Relaxed surfaces of BO5Mg2CNH2 (Ama2)

Miller indices refer to the conventional cell with roughly a = 15.0 Å, b = 8.5 Å, c = 4.9 Å. A slab's termination, or an adsorbate's site, needn't be the most stable one. Unless it was free, the lattice is the bulk crystal's, which may come from another functional.

A (010) slab (6 B, 6 C, 12 H, 12 Mg, 6 N and 30 O atoms), relaxed in r2SCAN+rVV10:
72
Lattice="4.926 0 0 0 14.9485 0 0 0 26.1039" pbc="T T F"
O 2.874 10.103 6.697
C 2.241 11.211 6.722
O 2.874 12.32 6.697
H 0.375 10.348 6.809
N 0.899 11.211 6.774
H 0.375 12.075 6.809
Mg 2.458 8.439 7.512
Mg 2.458 13.984 7.512
O 0.624 8.054 7.646
O 0.624 14.369 7.646
O 3.531 7.555 8.798
B 4.922 7.643 8.766
B 4.922 14.78 8.766
O 3.531 14.868 8.798
O 0.661 0.147 9.95
O 0.661 7.328 9.95
Mg 2.495 0.734 10.227
Mg 2.495 6.741 10.227
O 2.72 2.628 10.406
H 0.218 2.882 10.434
N 0.749 3.737 10.446
C 2.098 3.737 10.418
H 0.218 4.593 10.434
O 2.72 4.846 10.406
O 0.253 10.102 11.427
N 3.208 11.211 11.388
C 4.56 11.211 11.423
O 0.253 12.321 11.427
H 2.678 10.357 11.458
H 2.678 12.065 11.458
Mg 0.037 8.198 11.587
Mg 0.037 14.224 11.587
O 3.127 7.62 11.861
O 3.127 14.803 11.861
O 1.08 0 13.052
B 2.454 0 13.052
O 1.08 7.474 13.052
B 2.454 7.474 13.052
O 3.127 0.145 14.243
O 3.127 7.329 14.243
Mg 0.037 0.724 14.517
Mg 0.037 6.75 14.517
H 2.678 2.883 14.646
H 2.678 4.591 14.646
O 0.253 2.628 14.677
N 3.208 3.737 14.716
C 4.56 3.737 14.681
O 0.253 4.847 14.677
O 2.72 10.103 15.697
H 0.218 10.356 15.67
N 0.749 11.211 15.658
C 2.098 11.211 15.686
H 0.218 12.067 15.67
O 2.72 12.32 15.697
Mg 2.495 8.208 15.877
Mg 2.495 14.215 15.877
O 0.661 7.621 16.154
O 0.661 14.802 16.154
O 3.531 0.081 17.306
B 4.922 0.169 17.338
B 4.922 7.305 17.338
O 3.531 7.393 17.306
O 0.624 0.58 18.458
O 0.624 6.894 18.458
Mg 2.458 0.965 18.592
Mg 2.458 6.509 18.592
H 0.375 2.873 19.295
N 0.899 3.737 19.329
H 0.375 4.601 19.295
O 2.874 2.629 19.407
C 2.241 3.737 19.382
O 2.874 4.845 19.407

A (011) slab (6 B, 6 C, 12 H, 12 Mg, 6 N and 30 O atoms), relaxed in r2SCAN+rVV10 with the first 34 atoms held:
72
Lattice="4.9355 0 0 0 14.9485 0 0 0 27.6955" pbc="T T F"
H 3.723 10.357 11.429
H 3.723 12.066 11.429
C 0.012 3.737 11.464
O 3.149 7.615 11.62
O 3.149 14.808 11.62
Mg 4.878 0.736 11.886
Mg 4.878 6.738 11.886
N 3.45 11.211 11.887
O 4.629 2.629 11.998
O 4.629 4.845 11.998
C 2.794 11.211 13.066
Mg 2.464 8.21 13.338
Mg 2.464 14.212 13.338
O 0.68 0 13.521
O 0.68 7.474 13.521
O 2.493 10.103 13.61
O 2.493 12.32 13.61
H 3.44 2.883 14.108
H 3.44 4.591 14.108
N 3.18 3.737 14.574
B 4.931 0 14.71
O 3.562 0.14 14.7
O 3.562 7.334 14.7
B 4.931 7.474 14.71
C 2.49 3.737 15.733
H 1.264 10.357 15.698
H 1.264 12.066 15.698
O 0.691 7.615 15.889
O 0.691 14.808 15.889
Mg 2.42 0.736 16.155
Mg 2.42 6.738 16.155
N 0.992 11.211 16.156
O 2.171 2.629 16.267
O 2.171 4.845 16.267
N 2.262 11.211 8.528
O 0.297 10.106 8.596
H 2.768 10.339 8.579
C 0.927 11.211 8.582
H 2.768 12.084 8.579
O 0.297 12.317 8.596
Mg 4.916 8.361 9.206
Mg 4.916 14.062 9.206
O 3.058 8.033 9.259
O 3.058 14.39 9.259
H 1.165 2.88 10.025
H 1.165 4.594 10.025
N 0.702 3.737 10.282
O 1.081 0.077 10.423
O 1.081 7.397 10.423
B 2.455 7.677 10.422
B 2.455 14.746 10.422
C 0.292 11.211 17.32
Mg 0.004 8.203 17.666
Mg 0.004 14.22 17.666
O 3.16 0.023 17.774
O 3.16 7.451 17.774
O 4.917 10.1 17.831
O 4.917 12.323 17.831
H 1.433 2.88 18.673
H 1.433 4.594 18.673
O 1.114 0.213 18.952
B 2.51 0.191 19.001
O 1.114 7.261 18.952
B 2.51 7.283 19.001
N 1.188 3.737 19.141
O 3.176 0.364 20.151
O 3.176 7.11 20.151
Mg 0.02 0.911 20.36
C 0.717 3.737 20.415
Mg 0.02 6.564 20.36
O 0.495 2.629 20.986
O 0.495 4.846 20.986
